Relaxed surfaces of CsY3Sb2Te2 (R-3m)

Miller indices refer to the conventional cell with roughly a = 4.4 Å, c = 48.8 Å. A slab's termination, or an adsorbate's site, needn't be the most stable one. Unless it was free, the lattice is the bulk crystal's, which may come from another functional.

A (01-18) slab (4 Cs, 8 Sb, 8 Te and 12 Y atoms), relaxed in r2SCAN+rVV10:
32
Lattice="4.424 0 0 0 19.03 0 0 0 26.8741" pbc="T T F"
Te 0 5.64 8.036
Cs 2.212 8.843 8.065
Sb 0 1.456 8.634
Y 2.212 3.659 8.675
Te 0 11.974 8.71
Sb 0 16.223 8.691
Y 2.212 18.392 8.929
Y 2.212 14.113 8.967
Cs 0 6.744 11.604
Te 2.212 3.725 11.679
Y 0 1.592 11.801
Y 0 11.84 11.816
Y 0 16.256 11.844
Te 2.212 9.736 11.944
Sb 2.212 14.064 11.949
Sb 2.212 18.43 11.943
Te 0 1.584 14.93
Sb 0 11.919 14.932
Sb 0 16.285 14.925
Y 2.212 14.093 15.03
Y 2.212 9.728 15.073
Y 2.212 18.51 15.058
Te 0 7.595 15.195
Cs 2.212 4.576 15.27
Y 0 11.958 17.945
Y 0 16.237 17.907
Y 0 7.66 18.199
Sb 2.212 9.864 18.24
Sb 2.212 14.126 18.183
Te 2.212 18.376 18.164
Cs 0 2.476 18.809
Te 2.212 5.68 18.838

A (0 1 -1 11) slab (8 Cs, 16 Sb, 16 Te and 24 Y atoms), relaxed in r2SCAN+rVV10 with the first 30 atoms held:
64
Lattice="8.848 0 0 2.212 21.3333 0 0 0 27.9134" pbc="T T F"
Te 4.424 0.387 11.923
Te 8.848 0.387 11.923
Y 2.212 2.521 12.093
Y 6.636 2.521 12.093
Sb 4.424 4.708 12.31
Sb 8.848 4.708 12.31
Y 2.212 6.882 12.515
Y 6.636 6.882 12.515
Sb 4.424 9.056 12.72
Sb 8.848 9.056 12.72
Y 2.212 11.244 12.937
Y 6.636 11.244 12.937
Te 4.424 13.377 13.107
Te 8.848 13.377 13.107
Cs 2.212 16.287 13.957
Cs 6.636 16.287 13.957
Te 4.424 19.197 14.806
Te 8.848 19.197 14.806
Y 0 -0.002 14.976
Y 4.424 -0.002 14.976
Sb 2.212 2.185 15.193
Sb 6.636 2.185 15.193
Y 4.424 4.359 15.398
Y 8.848 4.359 15.398
Sb 2.212 6.533 15.604
Sb 6.636 6.533 15.604
Y 4.424 8.721 15.821
Y 8.848 8.721 15.821
Te 2.212 10.854 15.991
Te 6.636 10.854 15.991
Cs 8.848 0.443 8.067
Te 2.237 3.067 9.001
Te 6.61 3.066 9.004
Sb 6.639 7.286 9.349
Y 8.848 5.139 9.376
Y 4.424 5.156 9.374
Sb 2.209 7.286 9.357
Y 4.425 9.424 9.758
Y 8.847 9.425 9.758
Sb 2.212 11.571 9.761
Sb 6.635 11.57 9.775
Te 2.212 15.849 10.034
Te 6.636 15.822 10.028
Y 4.42 13.753 10.169
Y 8.852 13.752 10.169
Cs 4.47 18.769 10.946
Cs 8.802 18.77 10.945
Cs 4.378 13.805 16.968
Cs 8.894 13.805 16.968
Y 4.429 18.822 17.744
Y 8.844 18.822 17.744
Te 6.636 16.726 17.879
Te 2.212 16.753 17.885
Sb 2.213 21.004 18.138
Y 2.211 1.818 18.155
Y 6.637 1.816 18.155
Sb 6.636 21.004 18.152
Y 2.212 6.085 18.539
Y 6.637 6.102 18.537
Sb 4.427 3.955 18.556
Sb 8.845 3.956 18.564
Te 4.399 8.174 18.912
Te 8.874 8.175 18.91
Cs 6.636 10.798 19.847

A (01-12) slab (3 Cs, 6 Sb, 6 Te and 9 Y atoms), relaxed in r2SCAN+rVV10:
24
Lattice="4.424 0 0 0 16.2568 0 0 0 29.8563" pbc="T T F"
Te 0 12.286 8.041
Y 2.212 10.835 9.354
Sb 0 8.802 10.299
Cs 0 14.913 10.539
Y 2.212 7.004 11.3
Sb 0 4.95 12.055
Te 2.212 12.226 12.068
Y 0 10.313 13.038
Y 2.212 3.172 13.161
Te 0 1.103 13.815
Sb 2.212 8.309 13.991
Y 0 6.322 14.928
Cs 2.212 14.451 14.928
Sb 2.212 4.336 15.865
Te 0 11.542 16.041
Y 2.212 9.473 16.695
Y 0 2.332 16.819
Te 2.212 0.419 17.788
Sb 0 7.695 17.801
Y 2.212 5.641 18.557
Cs 0 13.988 19.317
Sb 0 3.843 19.557
Y 2.212 1.81 20.502
Te 0 0.359 21.816

A (01-15) slab (6 Cs, 12 Sb, 12 Te and 18 Y atoms), relaxed in r2SCAN+rVV10 with the first 22 atoms held:
48
Lattice="8.848 0 0 2.212 17.2781 0 0 0 27.0602" pbc="T T F"
Te 4.424 1.611 11.579
Te 8.848 1.611 11.579
Cs 4.424 15.862 11.75
Cs 8.848 15.862 11.75
Te 2.212 12.836 11.921
Te 6.636 12.836 11.921
Y 4.424 10.767 12.473
Y 8.848 10.767 12.473
Sb 2.212 8.633 12.998
Sb 6.636 8.633 12.998
Y 4.424 6.515 13.53
Y 8.848 6.515 13.53
Sb 2.212 4.397 14.062
Sb 6.636 4.397 14.062
Y 4.424 2.263 14.588
Y 8.848 2.263 14.588
Te 2.212 0.195 15.139
Te 6.636 0.195 15.139
Cs 2.212 14.446 15.31
Cs 6.636 14.446 15.31
Te 4.424 11.42 15.481
Te 8.848 11.42 15.481
Cs 2.209 16.763 7.578
Te 4.428 13.968 8.211
Te 8.845 13.963 8.204
Y 2.214 12.125 9.031
Y 6.636 12.132 9.031
Sb 4.426 9.911 9.417
Sb 8.846 9.914 9.423
Y 2.211 7.921 10.095
Y 6.638 7.919 10.095
Sb 4.424 5.746 10.442
Sb 8.848 5.734 10.438
Y 2.223 3.752 11.19
Y 6.625 3.752 11.19
Y 2.223 9.278 15.87
Y 6.625 9.278 15.87
Sb 4.424 7.285 16.618
Sb 8.848 7.296 16.622
Y 2.21 5.111 16.965
Y 6.637 5.11 16.965
Sb 4.422 3.119 17.643
Sb 8.85 3.116 17.637
Y 2.212 0.899 18.029
Y 6.634 0.905 18.029
Te 6.632 16.34 18.849
Te 2.215 16.346 18.856
Cs 8.851 13.545 19.482
